Relaxed structures from a DFT study of Ti on Al's site next to interstitial H in AlN (P63mc)

They can include metastable forms and reference structures, such as a clean host or a free molecule. Learned potentials proposed many of the starting structures, and made any amorphous part.

A periodic cell (Al149HN150Ti, charge +2), relaxed in r2SCAN:
301
Lattice="15.5355 0 0 -7.7677 13.4541 0 0 0 14.9367" pbc="T T T"
Al 12.471 1.829 -0.001
Al -0.003 7.17 -0.001
Al 3.105 7.167 -0.001
Al 1.543 9.825 0.008
Al 4.672 9.821 0.006
Al -4.662 9.865 -0.001
Al -1.561 9.861 -0.001
Al 7.775 9.862 0
Al -6.206 12.558 0
Al -3.121 12.558 0
Al 6.262 12.569 0.007
H 9.266 0.7 1.563
N 9.326 1.691 1.85
N 0.006 1.797 1.897
N 3.097 1.799 1.897
N 6.184 1.804 1.899
N 12.456 1.803 1.896
N -1.551 4.489 1.898
N 1.552 4.49 1.898
N 4.655 4.489 1.897
N 7.768 4.459 1.892
N 10.867 4.455 1.893
N -3.109 7.168 1.898
N 0 7.179 1.899
N 3.105 7.181 1.898
N 6.215 7.169 1.898
N 9.32 7.164 1.897
N -4.661 9.863 1.899
N -1.552 9.868 1.899
N 1.552 9.874 1.9
N 4.66 9.865 1.898
N 7.767 9.863 1.899
N -6.214 12.557 1.9
N -3.108 12.56 1.901
N 0.004 12.585 1.902
N 3.105 12.577 1.89
N 6.216 12.558 1.9
Al 1.554 0.896 2.492
Al 4.626 0.897 2.496
Al 14.015 0.898 2.501
Al 0.005 3.593 2.492
Al 3.1 3.592 2.491
Al 6.192 3.598 2.497
Al 9.315 3.627 2.499
Al 12.446 3.602 2.5
Al -1.551 6.282 2.492
Al 1.552 6.28 2.492
Al 4.655 6.281 2.492
Al 7.767 6.276 2.489
Al 10.874 6.276 2.488
Al -3.111 8.965 2.49
Al -0.007 8.964 2.497
Al 3.106 8.964 2.499
Al 6.222 8.96 2.495
Al 9.323 8.963 2.49
Al -1.571 11.649 2.496
Al 1.529 11.64 2.519
Al 4.696 11.636 2.506
Al -4.664 11.654 2.492
Al 7.779 11.652 2.496
Al 7.618 0.88 2.579
Al 11.001 0.903 2.567
N 1.552 0.895 4.39
N 4.658 0.897 4.392
N 7.757 0.899 4.422
N 10.882 0.896 4.413
N 13.982 0.895 4.394
N -0.001 3.587 4.389
N 3.105 3.588 4.389
N 6.21 3.585 4.392
N 9.32 3.558 4.369
N 12.43 3.582 4.393
N -1.554 6.278 4.389
N 1.553 6.281 4.389
N 4.659 6.279 4.389
N 7.768 6.266 4.385
N 10.872 6.266 4.384
N -3.108 8.966 4.388
N 0.001 8.973 4.392
N 3.106 8.973 4.393
N 6.213 8.967 4.39
N 9.32 8.963 4.387
N -4.661 11.658 4.389
N -1.55 11.663 4.39
N 1.555 11.667 4.398
N 4.657 11.662 4.39
N 7.766 11.658 4.391
Al 0.006 1.796 4.986
Al 3.101 1.796 4.985
Al 6.19 1.804 5.012
Al 9.319 1.787 5.013
Al 12.448 1.802 5.012
Al -1.548 4.488 4.984
Al 1.553 4.487 4.982
Al 4.653 4.488 4.984
Al 7.761 4.479 4.984
Al 10.878 4.48 4.984
Al -3.108 7.172 4.979
Al 0 7.175 4.983
Al 3.105 7.174 4.983
Al 6.214 7.171 4.981
Al 9.321 7.171 4.979
Al -4.662 9.863 4.98
Al -1.557 9.862 4.984
Al 1.553 9.86 4.993
Al 4.662 9.859 4.989
Al 7.77 9.862 4.982
Al -0.007 12.546 5.01
Al 3.111 12.546 5.01
Al -6.213 12.556 4.983
Al -3.113 12.555 4.986
Al 6.221 12.556 4.991
N -0.001 1.794 6.882
N 3.106 1.794 6.881
N 6.211 1.794 6.897
N 9.322 1.79 6.897
N 12.428 1.792 6.898
N -1.555 4.484 6.88
N 1.553 4.485 6.879
N 4.66 4.485 6.88
N 7.771 4.478 6.878
N 10.87 4.478 6.878
N -3.109 7.173 6.877
N -0.001 7.177 6.88
N 3.107 7.177 6.88
N 6.215 7.173 6.878
N 9.321 7.172 6.875
N -4.662 9.865 6.878
N -1.555 9.867 6.881
N 1.553 9.87 6.888
N 4.661 9.868 6.885
N 7.768 9.864 6.879
N -6.215 12.557 6.88
N -3.107 12.557 6.882
N 0.001 12.556 6.898
N 3.107 12.557 6.899
N 6.212 12.556 6.887
Al 1.554 0.896 7.471
Al 4.652 0.894 7.478
Al 7.762 0.897 7.486
Al 10.877 0.896 7.492
Al 13.989 0.896 7.478
Al 0.001 3.589 7.471
Al 3.105 3.589 7.471
Al 6.21 3.592 7.476
Al 9.32 3.59 7.482
Al 12.43 3.593 7.475
Al -1.554 6.28 7.469
Al 1.552 6.278 7.47
Al 4.659 6.279 7.47
Al 7.768 6.279 7.467
Al 10.873 6.279 7.467
Al -3.11 8.967 7.469
Al -0.004 8.967 7.472
Al 3.107 8.966 7.473
Al 6.217 8.966 7.469
Al 9.322 8.967 7.468
Al -4.663 11.657 7.47
Al -1.561 11.656 7.477
Al 1.552 11.656 7.488
Al 4.665 11.657 7.483
Al 7.771 11.656 7.471
N 1.553 0.896 9.37
N 4.657 0.896 9.374
N 7.766 0.899 9.385
N 10.874 0.897 9.396
N 13.985 0.897 9.375
N 0 3.588 9.37
N 3.106 3.588 9.37
N 6.212 3.59 9.372
N 9.321 3.59 9.38
N 12.429 3.591 9.372
N -1.554 6.28 9.368
N 1.553 6.279 9.369
N 4.66 6.279 9.369
N 7.768 6.279 9.366
N 10.874 6.279 9.366
N -3.108 8.969 9.368
N -0.002 8.97 9.371
N 3.107 8.969 9.373
N 6.215 8.968 9.369
N 9.321 8.968 9.367
N -4.661 11.659 9.369
N -1.557 11.659 9.375
N 1.554 11.661 9.39
N 4.661 11.66 9.387
N 7.769 11.659 9.37
Al 0.006 1.797 9.958
Al 3.104 1.796 9.959
Al 6.204 1.798 9.957
Al 9.315 1.801 9.961
Al 12.44 1.802 9.953
Al -1.549 4.489 9.956
Al 1.554 4.486 9.957
Al 4.656 4.487 9.957
Al 7.761 4.491 9.955
Al 10.879 4.492 9.955
Al -3.107 7.177 9.955
Al -0.001 7.174 9.956
Al 3.106 7.172 9.957
Al 6.213 7.174 9.955
Al 9.321 7.177 9.955
Al -4.662 9.865 9.956
Al -1.558 9.863 9.958
Al 1.551 9.856 9.956
Al 4.663 9.856 9.954
Al 7.77 9.864 9.956
Al -6.212 12.557 9.956
Al -3.113 12.556 9.959
Al -0.01 12.556 9.956
Al 3.109 12.553 9.962
Al 6.225 12.558 9.955
N 0.003 1.796 11.859
N 3.105 1.796 11.859
N 6.207 1.798 11.859
N 9.316 1.803 11.878
N 12.439 1.801 11.858
N -1.55 4.488 11.857
N 1.553 4.487 11.857
N 4.657 4.487 11.858
N 7.76 4.491 11.855
N 10.88 4.491 11.856
N -3.106 7.178 11.856
N 0 7.176 11.857
N 3.106 7.176 11.859
N 6.212 7.176 11.856
N 9.321 7.176 11.857
N -4.661 9.866 11.858
N -1.554 9.867 11.86
N 1.552 9.862 11.862
N 4.661 9.86 11.86
N 7.768 9.866 11.858
N -6.213 12.558 11.857
N -3.11 12.558 11.86
N -0.007 12.558 11.863
N 3.109 12.556 11.894
N 6.221 12.56 11.861
Al 1.556 0.897 12.444
Al 4.652 0.898 12.444
Al 7.748 0.898 12.425
Al 10.887 0.917 12.388
Al 13.994 0.901 12.44
Al 0.003 3.592 12.444
Al 3.104 3.59 12.445
Al 6.206 3.594 12.441
Al 9.319 3.619 12.417
Al 12.436 3.601 12.438
Al -1.553 6.282 12.443
Al 1.552 6.278 12.444
Al 4.659 6.279 12.443
Al 7.766 6.286 12.442
Al 10.877 6.288 12.443
Al -3.11 8.969 12.445
Al -0.007 8.963 12.443
Al 3.107 8.962 12.442
Al 6.221 8.963 12.442
Al 9.323 8.969 12.444
Al 1.535 11.648 12.403
Al 4.684 11.646 12.401
Al -4.663 11.658 12.444
Al -1.567 11.655 12.442
Al 7.779 11.657 12.442
N 1.554 0.895 14.346
N 4.658 0.897 14.348
N 7.764 0.904 14.34
N 10.88 0.943 14.327
N 13.985 0.897 14.347
N 0 3.59 14.346
N 3.105 3.589 14.346
N 6.212 3.59 14.346
N 9.319 3.627 14.329
N 12.432 3.598 14.344
N -1.554 6.282 14.345
N 1.552 6.281 14.346
N 4.66 6.281 14.346
N 7.767 6.283 14.345
N 10.877 6.284 14.346
N -3.108 8.97 14.347
N -0.006 8.968 14.347
N 3.106 8.972 14.348
N 6.22 8.964 14.345
N 9.322 8.968 14.346
N 1.523 11.65 14.343
N 4.696 11.641 14.337
N -4.661 11.658 14.346
N -1.563 11.66 14.348
N 7.777 11.656 14.346
Al 9.296 1.858 14.784
Al 0.013 1.801 14.934
Al 3.102 1.798 14.933
Al 6.193 1.805 14.929
Al -1.543 4.496 14.934
Al 1.554 4.488 14.935
Al 4.653 4.489 14.933
Al 7.751 4.501 14.924
Al 10.885 4.502 14.925
Al -3.105 7.179 14.934
Al 6.214 7.171 14.935
Al 9.322 7.178 14.933
Al -0.049 12.568 14.931
Ti 3.117 12.555 14.878

A periodic cell (Al149HN150Ti), relaxed in r2SCAN:
301
Lattice="15.5355 0 0 -7.7677 13.4541 0 0 0 14.9367" pbc="T T T"
Al 0.005 1.801 0.001
Al 3.106 1.795 0.001
Al 6.207 1.801 0.001
Al 9.312 1.807 0.004
Al 12.435 1.807 0.004
Al -1.55 4.493 0.001
Al 1.552 4.481 0.001
Al 4.66 4.481 0.001
Al 7.762 4.493 0.001
Al 10.873 4.49 0.001
Al -3.106 7.179 0.002
Al 0.008 7.186 0.002
Al 6.203 7.186 0.002
Al 9.317 7.179 0.002
Al -4.662 9.866 0
Al -1.54 9.865 0.001
Al 1.629 9.885 0.029
Al 4.583 9.885 0.029
Al 7.751 9.865 0.001
Al -6.206 12.558 0.002
Al -3.118 12.558 0.002
H 3.106 10.815 0.598
N -0.001 1.793 1.902
N 3.106 1.793 1.901
N 6.213 1.793 1.902
N 9.315 1.803 1.903
N 12.432 1.803 1.903
N -1.553 4.486 1.901
N 1.552 4.482 1.902
N 4.659 4.482 1.902
N 7.765 4.486 1.901
N 10.873 4.487 1.903
N -3.109 7.176 1.902
N -0.004 7.169 1.904
N 3.106 7.172 1.9
N 6.215 7.169 1.904
N 9.32 7.176 1.902
N 1.53 9.847 1.945
N 4.681 9.847 1.945
N -4.662 9.867 1.9
N -1.559 9.866 1.904
N 7.77 9.866 1.904
N -6.215 12.558 1.902
N -3.109 12.558 1.902
N 0.001 12.556 1.897
N 6.211 12.556 1.897
N 3.106 12.589 1.951
Al 1.553 0.897 2.491
Al 4.659 0.897 2.491
Al 7.766 0.898 2.493
Al 10.873 0.934 2.503
Al 13.981 0.898 2.493
Al -0.001 3.588 2.491
Al 3.106 3.587 2.491
Al 6.213 3.588 2.491
Al 9.317 3.596 2.492
Al 12.43 3.596 2.492
Al -1.555 6.278 2.491
Al 1.552 6.277 2.49
Al 4.66 6.277 2.49
Al 7.767 6.278 2.491
Al 10.873 6.281 2.491
Al -3.111 8.97 2.49
Al -0.015 8.958 2.502
Al 3.106 8.963 2.509
Al 6.227 8.958 2.502
Al 9.322 8.97 2.49
Al 1.538 11.643 2.515
Al 4.673 11.643 2.515
Al -4.662 11.659 2.491
Al -1.558 11.657 2.492
Al 7.769 11.657 2.492
N 1.552 0.897 4.39
N 4.659 0.897 4.39
N 7.767 0.897 4.392
N 10.873 0.906 4.399
N 13.98 0.897 4.392
N -0.002 3.587 4.391
N 3.106 3.587 4.39
N 6.214 3.587 4.391
N 9.32 3.59 4.392
N 12.427 3.59 4.392
N -1.557 6.277 4.392
N 1.551 6.277 4.391
N 4.66 6.277 4.391
N 7.768 6.277 4.392
N 10.873 6.279 4.392
N -3.111 8.969 4.391
N -0.009 8.965 4.402
N 3.106 8.965 4.406
N 6.221 8.965 4.403
N 9.322 8.969 4.391
N -4.662 11.66 4.391
N -1.555 11.661 4.392
N 1.55 11.662 4.405
N 4.662 11.662 4.405
N 7.766 11.661 4.392
Al 0 1.795 4.979
Al 3.106 1.794 4.98
Al 6.212 1.795 4.979
Al 9.318 1.799 4.985
Al 12.429 1.799 4.985
Al -1.555 4.486 4.982
Al 1.552 4.483 4.979
Al 4.659 4.483 4.979
Al 7.766 4.486 4.982
Al 10.873 4.487 4.982
Al -3.109 7.176 4.981
Al -0.004 7.171 4.982
Al 3.106 7.17 4.983
Al 6.215 7.171 4.982
Al 9.32 7.176 4.981
Al -4.662 9.866 4.981
Al -1.559 9.865 4.982
Al 1.548 9.861 4.983
Al 4.664 9.861 4.983
Al 7.771 9.865 4.982
Al -6.214 12.558 4.979
Al -3.11 12.558 4.979
Al -0.005 12.559 4.987
Al 3.106 12.562 4.983
Al 6.217 12.559 4.987
N 0 1.795 6.878
N 3.106 1.794 6.879
N 6.212 1.795 6.878
N 9.319 1.796 6.883
N 12.427 1.796 6.883
N -1.555 4.485 6.881
N 1.552 4.483 6.878
N 4.659 4.483 6.878
N 7.767 4.485 6.881
N 10.873 4.486 6.882
N -3.109 7.176 6.882
N -0.003 7.172 6.88
N 3.106 7.17 6.881
N 6.214 7.172 6.88
N 9.32 7.176 6.882
N -4.662 9.866 6.881
N -1.558 9.867 6.88
N 1.55 9.866 6.883
N 4.661 9.866 6.883
N 7.77 9.867 6.88
N -6.214 12.558 6.878
N -3.11 12.558 6.878
N -0.004 12.559 6.885
N 3.106 12.56 6.883
N 6.215 12.559 6.885
Al 1.553 0.897 7.468
Al 4.659 0.897 7.468
Al 7.765 0.901 7.468
Al 10.873 0.9 7.471
Al 13.982 0.901 7.468
Al -0.001 3.588 7.469
Al 3.106 3.587 7.468
Al 6.213 3.588 7.469
Al 9.32 3.59 7.472
Al 12.427 3.59 7.472
Al -1.556 6.279 7.472
Al 1.55 6.276 7.468
Al 4.661 6.276 7.468
Al 7.767 6.279 7.472
Al 10.873 6.28 7.472
Al -3.11 8.969 7.472
Al -0.005 8.967 7.465
Al 3.106 8.966 7.462
Al 6.217 8.967 7.465
Al 9.321 8.969 7.472
Al -4.662 11.66 7.469
Al -1.559 11.659 7.468
Al 1.552 11.661 7.468
Al 4.66 11.661 7.468
Al 7.771 11.659 7.468
N 1.552 0.897 9.368
N 4.659 0.897 9.368
N 7.765 0.903 9.365
N 10.873 0.899 9.372
N 13.982 0.903 9.365
N -0.002 3.589 9.368
N 3.106 3.588 9.367
N 6.213 3.589 9.368
N 9.32 3.59 9.372
N 12.427 3.59 9.372
N -1.556 6.279 9.371
N 1.548 6.276 9.365
N 4.663 6.276 9.365
N 7.767 6.279 9.371
N 10.873 6.279 9.372
N -3.109 8.969 9.372
N -0.005 8.967 9.362
N 3.106 8.964 9.358
N 6.217 8.967 9.362
N 9.32 8.969 9.372
N -4.662 11.659 9.368
N -1.56 11.658 9.365
N 1.551 11.662 9.371
N 4.66 11.662 9.371
N 7.772 11.658 9.365
Al 3.106 7.167 9.946
Al 1.551 9.858 9.942
Al 4.661 9.858 9.942
Al -0.012 12.562 9.941
Al 6.223 12.562 9.941
Al 0.001 1.796 9.957
Al 3.106 1.795 9.957
Al 6.211 1.796 9.957
Al 9.318 1.797 9.959
Al 12.429 1.797 9.959
Al -1.554 4.486 9.96
Al 1.552 4.484 9.958
Al 4.659 4.484 9.958
Al 7.765 4.486 9.96
Al 10.873 4.487 9.962
Al -3.108 7.176 9.962
Al -0.001 7.176 9.96
Al 6.213 7.176 9.96
Al 9.32 7.176 9.962
Al -4.662 9.866 9.961
Al -1.554 9.865 9.96
Al 7.765 9.865 9.96
Al -6.213 12.557 9.957
Al -3.111 12.557 9.957
Al 3.106 12.56 9.953
N 3.106 7.158 11.837
N 1.553 9.86 11.835
N 4.658 9.86 11.835
N -0.021 12.568 11.834
N 6.232 12.568 11.834
N 0.001 1.797 11.857
N 3.106 1.794 11.857
N 6.21 1.797 11.857
N 9.318 1.795 11.86
N 12.429 1.795 11.86
N -1.554 4.487 11.86
N 1.552 4.482 11.856
N 4.659 4.482 11.856
N 7.765 4.487 11.86
N 10.873 4.486 11.861
N -3.108 7.176 11.861
N 0.001 7.179 11.861
N 6.211 7.179 11.861
N 9.319 7.176 11.861
N -4.662 9.866 11.861
N -1.55 9.866 11.862
N 7.761 9.866 11.862
N -6.212 12.559 11.856
N -3.112 12.559 11.856
N 3.106 12.557 11.868
Al 1.554 0.898 12.447
Al 4.658 0.898 12.447
Al 7.761 0.9 12.443
Al 10.873 0.906 12.448
Al 13.986 0.9 12.443
Al 0 3.59 12.448
Al 3.106 3.588 12.447
Al 6.212 3.59 12.448
Al 1.553 6.276 12.446
Al 4.658 6.276 12.446
Al 3.106 8.95 12.422
Al -4.662 11.66 12.447
Al -1.562 11.661 12.443
Al 1.523 11.655 12.38
Al 4.688 11.655 12.38
Al 7.773 11.661 12.443
Al 9.318 3.592 12.45
Al 12.428 3.592 12.45
Al -1.552 6.283 12.451
Al 7.763 6.283 12.451
Al 10.873 6.281 12.451
Al -3.106 8.97 12.451
Al 0.009 8.972 12.463
Al 6.202 8.972 12.463
Al 9.317 8.97 12.451
N 1.554 0.898 14.348
N 4.658 0.898 14.348
N 7.759 0.908 14.346
N 13.988 0.908 14.346
N -0.001 3.589 14.348
N 3.106 3.585 14.348
N 6.213 3.589 14.348
N 9.316 3.598 14.35
N 12.431 3.598 14.35
N 1.548 6.265 14.346
N 4.663 6.265 14.346
N 3.106 8.896 14.294
N -4.662 11.66 14.347
N -1.575 11.662 14.345
N 1.446 11.665 14.264
N 4.765 11.665 14.264
N 7.786 11.662 14.345
N 10.873 0.928 14.354
N -1.55 6.286 14.35
N 7.762 6.286 14.35
N 10.873 6.283 14.35
N -3.103 8.972 14.351
N 0.026 8.982 14.363
N 6.185 8.982 14.363
N 9.315 8.972 14.351
Al 3.106 7.152 14.929
Ti 3.106 12.418 14.916
Al -0.048 12.576 14.933
Al 6.259 12.576 14.933

A periodic cell (Al149HN150Ti, charge -1, net moment 1 μB), relaxed in r2SCAN:
301
Lattice="15.5355 0 0 -7.7677 13.4541 0 0 0 14.9367" pbc="T T T"
Al 0.003 1.802 0.002
Al 3.106 1.797 0.003
Al 6.21 1.802 0.002
Al -1.549 4.494 0.002
Al 1.552 4.481 0.003
Al 4.661 4.481 0.003
Al 7.762 4.494 0.002
Al -3.104 7.178 0.002
Al 0.011 7.188 0.003
Al 6.202 7.188 0.003
Al 9.317 7.178 0.002
Al -4.661 9.866 0.001
Al -1.534 9.868 0.001
Al 1.646 9.91 0.022
Al 4.567 9.91 0.022
Al 7.747 9.868 0.001
Al -6.2 12.56 0.006
Al -3.123 12.56 0.006
Al -0.061 12.576 0.001
Al 6.274 12.576 0.001
H 3.106 10.779 0.551
N 0.001 1.794 1.905
N 3.106 1.794 1.904
N 6.212 1.794 1.905
N 9.316 1.801 1.904
N 12.432 1.801 1.904
N -1.552 4.485 1.903
N 1.553 4.481 1.904
N 4.659 4.481 1.904
N 7.765 4.485 1.903
N 10.874 4.486 1.902
N -3.108 7.175 1.904
N -0.004 7.166 1.907
N 3.106 7.169 1.901
N 6.217 7.166 1.907
N 9.321 7.175 1.904
N 1.528 9.841 1.949
N 4.685 9.841 1.949
N -4.661 9.867 1.902
N -1.56 9.866 1.906
N 7.773 9.866 1.906
N -6.211 12.559 1.907
N -3.112 12.559 1.907
N -0.007 12.556 1.906
N 6.219 12.556 1.906
N 3.106 12.573 2.025
Al 1.553 0.897 2.492
Al 4.66 0.897 2.492
Al 7.771 0.895 2.49
Al 10.874 0.906 2.495
Al 13.977 0.895 2.49
Al -0.001 3.587 2.491
Al 3.106 3.587 2.491
Al 6.214 3.587 2.491
Al 9.32 3.588 2.489
Al 12.429 3.588 2.489
Al -1.555 6.276 2.491
Al 1.553 6.278 2.489
Al 4.66 6.278 2.489
Al 7.768 6.276 2.491
Al 10.874 6.278 2.49
Al -3.109 8.97 2.489
Al -0.012 8.959 2.497
Al 3.106 8.969 2.503
Al 6.225 8.959 2.497
Al 9.322 8.97 2.489
Al 1.555 11.645 2.511
Al 4.658 11.645 2.511
Al -4.661 11.659 2.494
Al -1.555 11.658 2.493
Al 7.768 11.658 2.493
N 1.554 0.897 4.392
N 4.659 0.897 4.392
N 7.767 0.898 4.394
N 10.874 0.916 4.407
N 13.982 0.898 4.394
N -0.001 3.588 4.392
N 3.106 3.586 4.392
N 6.214 3.588 4.392
N 9.32 3.592 4.392
N 12.429 3.592 4.392
N -1.557 6.276 4.392
N 1.552 6.276 4.392
N 4.661 6.276 4.392
N 7.77 6.276 4.392
N 10.874 6.279 4.392
N -3.111 8.968 4.391
N -0.012 8.961 4.403
N 3.106 8.963 4.407
N 6.225 8.961 4.403
N 9.324 8.968 4.391
N -4.661 11.658 4.394
N -1.559 11.659 4.395
N 1.54 11.655 4.414
N 4.673 11.655 4.414
N 7.772 11.659 4.395
Al -0.001 1.794 4.978
Al 3.106 1.794 4.98
Al 6.214 1.794 4.978
Al 9.321 1.798 4.983
Al 12.427 1.798 4.983
Al -1.555 4.485 4.98
Al 1.553 4.484 4.979
Al 4.66 4.484 4.979
Al 7.768 4.485 4.98
Al 10.874 4.485 4.979
Al -3.108 7.175 4.98
Al -0.004 7.171 4.981
Al 3.106 7.171 4.981
Al 6.216 7.171 4.981
Al 9.321 7.175 4.98
Al -4.661 9.864 4.981
Al -1.558 9.864 4.981
Al 1.547 9.861 4.979
Al 4.666 9.861 4.979
Al 7.771 9.864 4.981
Al -6.214 12.557 4.98
Al -3.109 12.557 4.98
Al -0.005 12.557 4.984
Al 3.106 12.561 4.959
Al 6.218 12.557 4.984
N 0.002 1.796 6.877
N 3.106 1.794 6.88
N 6.211 1.796 6.877
N 9.319 1.797 6.883
N 12.43 1.797 6.883
N -1.554 4.485 6.88
N 1.553 4.482 6.878
N 4.66 4.482 6.878
N 7.767 4.485 6.88
N 10.874 4.486 6.88
N -3.108 7.175 6.882
N -0.003 7.171 6.879
N 3.106 7.168 6.879
N 6.215 7.171 6.879
N 9.321 7.175 6.882
N -4.661 9.865 6.882
N -1.559 9.865 6.88
N 1.55 9.863 6.881
N 4.663 9.863 6.881
N 7.772 9.865 6.88
N -6.212 12.558 6.879
N -3.11 12.558 6.879
N -0.006 12.559 6.884
N 3.106 12.559 6.871
N 6.219 12.559 6.884
Al 1.553 0.897 7.468
Al 4.66 0.897 7.468
Al 7.765 0.9 7.465
Al 10.874 0.895 7.465
Al 13.983 0.9 7.465
Al -0.001 3.588 7.469
Al 3.106 3.587 7.468
Al 6.214 3.588 7.469
Al 9.321 3.589 7.47
Al 12.428 3.589 7.47
Al -1.555 6.278 7.472
Al 1.551 6.276 7.466
Al 4.662 6.276 7.466
Al 7.767 6.278 7.472
Al 10.874 6.279 7.472
Al -3.108 8.969 7.473
Al -0.004 8.967 7.465
Al 3.106 8.966 7.46
Al 6.217 8.967 7.465
Al 9.321 8.969 7.473
Al -4.661 11.66 7.47
Al -1.558 11.658 7.467
Al 1.555 11.662 7.461
Al 4.658 11.662 7.461
Al 7.771 11.658 7.467
N 1.554 0.897 9.367
N 4.659 0.897 9.367
N 7.763 0.903 9.358
N 10.874 0.896 9.368
N 13.985 0.903 9.358
N -0.001 3.589 9.367
N 3.106 3.588 9.367
N 6.214 3.589 9.367
N 9.321 3.592 9.368
N 12.427 3.592 9.368
N -1.555 6.279 9.371
N 1.548 6.275 9.362
N 4.665 6.275 9.362
N 7.768 6.279 9.371
N 10.874 6.28 9.372
N -3.108 8.969 9.373
N -0.006 8.967 9.36
N 3.106 8.963 9.354
N 6.218 8.967 9.36
N 9.321 8.969 9.373
N -4.661 11.659 9.368
N -1.561 11.657 9.362
N 1.553 11.663 9.364
N 4.66 11.663 9.364
N 7.774 11.657 9.362
Al 3.106 7.168 9.944
Al 1.552 9.861 9.942
Al 4.661 9.861 9.942
Al -0.009 12.562 9.94
Al 6.222 12.562 9.94
Al 0 1.795 9.958
Al 3.106 1.794 9.959
Al 6.213 1.795 9.958
Al 9.318 1.795 9.953
Al 12.43 1.795 9.953
Al -1.554 4.486 9.961
Al 1.552 4.485 9.958
Al 4.661 4.485 9.958
Al 7.767 4.486 9.961
Al 10.874 4.485 9.962
Al -3.107 7.176 9.964
Al 0 7.178 9.962
Al 6.213 7.178 9.962
Al 9.32 7.176 9.964
Al -4.661 9.866 9.964
Al -1.551 9.866 9.964
Al 7.764 9.866 9.964
Al -6.214 12.557 9.958
Al -3.109 12.557 9.958
Al 3.106 12.556 9.966
N 9.311 1.799 11.845
N 12.437 1.799 11.845
N 3.106 7.154 11.83
N 1.553 9.857 11.828
N 4.66 9.857 11.828
N -0.026 12.571 11.824
N 6.239 12.571 11.824
N 0.004 1.798 11.856
N 3.106 1.795 11.858
N 6.209 1.798 11.856
N -1.552 4.488 11.859
N 1.553 4.482 11.856
N 4.66 4.482 11.856
N 7.765 4.488 11.859
N 10.874 4.486 11.861
N -3.107 7.177 11.862
N 0.002 7.178 11.86
N 6.211 7.178 11.86
N 9.32 7.177 11.862
N -4.661 9.866 11.863
N -1.549 9.867 11.864
N 7.762 9.867 11.864
N -6.209 12.56 11.855
N -3.113 12.56 11.855
N 3.106 12.552 11.879
Al 1.554 0.898 12.449
Al 4.659 0.898 12.449
Al 7.765 0.899 12.445
Al 13.984 0.899 12.445
Al 0 3.589 12.449
Al 3.106 3.589 12.448
Al 6.213 3.589 12.449
Al 1.555 6.277 12.447
Al 4.658 6.277 12.447
Al 3.106 8.951 12.42
Al -1.559 11.664 12.45
Al 1.514 11.653 12.409
Al 4.699 11.653 12.409
Al 7.772 11.664 12.45
Al 10.874 0.913 12.453
Al 9.318 3.588 12.452
Al 12.43 3.588 12.452
Al -1.55 6.283 12.453
Al 7.763 6.283 12.453
Al 10.874 6.28 12.453
Al -3.103 8.971 12.455
Al 0.014 8.975 12.471
Al 6.199 8.975 12.471
Al 9.316 8.971 12.455
Al -4.661 11.661 12.45
N 7.754 0.915 14.346
N 13.994 0.915 14.346
N 10.874 0.999 14.31
N 0.002 3.591 14.349
N 3.106 3.586 14.349
N 6.211 3.591 14.349
N 9.309 3.609 14.349
N 12.439 3.609 14.349
N 1.548 6.26 14.347
N 4.665 6.26 14.347
N 3.106 8.874 14.279
N 1.361 11.649 14.26
N 4.852 11.649 14.26
N -4.661 11.66 14.349
N -1.598 11.664 14.348
N 7.81 11.664 14.348
N 1.557 0.901 14.35
N 4.656 0.901 14.35
N -1.549 6.286 14.351
N 7.762 6.286 14.351
N 10.874 6.284 14.351
N -3.104 8.971 14.353
N 0.024 8.974 14.365
N 6.189 8.974 14.365
N 9.316 8.971 14.353
Al 9.327 1.805 14.934
Al 12.422 1.805 14.934
Al 10.874 4.486 14.935
Al 3.106 7.15 14.928
Ti 3.106 12.399 14.878
